Relaxed structures: YRu2GeC

In YRu2GeC, every Y atom was replaced by Gd, Tb, Er or Lu. Each began in the structure of YRu2GeC, and the atoms and the lattice relaxed within its symmetry.

YRu2GeC (Cmcm), relaxed in PBEsol:
{"group": "Cmcm", "cell": {"a": 3.84, "b": 11.03, "c": 7.208}, "sites": [["C", "4a", 0, 0, 0], ["Ge", "4c", 0, 0.2666, 0.25], ["Ru", "8f", 0, 0.1623, 0.5575], ["Y", "4c", 0, 0.4539, 0.75]]}

YRu2GeC (Cmcm), relaxed in HSE06:
{"group": "Cmcm", "cell": {"a": 3.857, "b": 11.011, "c": 7.236}, "sites": [["C", "4a", 0, 0, 0], ["Ge", "4c", 0, 0.2672, 0.25], ["Ru", "8f", 0, 0.1613, 0.5566], ["Y", "4c", 0, 0.4535, 0.75]]}

LuRu2GeC (Cmcm), relaxed in HSE06:
{"group": "Cmcm", "cell": {"a": 3.786, "b": 11.05, "c": 7.211}, "sites": [["C", "4a", 0, 0, 0], ["Ge", "4c", 0, 0.2653, 0.25], ["Lu", "4c", 0, 0.4557, 0.75], ["Ru", "8f", 0, 0.1604, 0.5554]]}
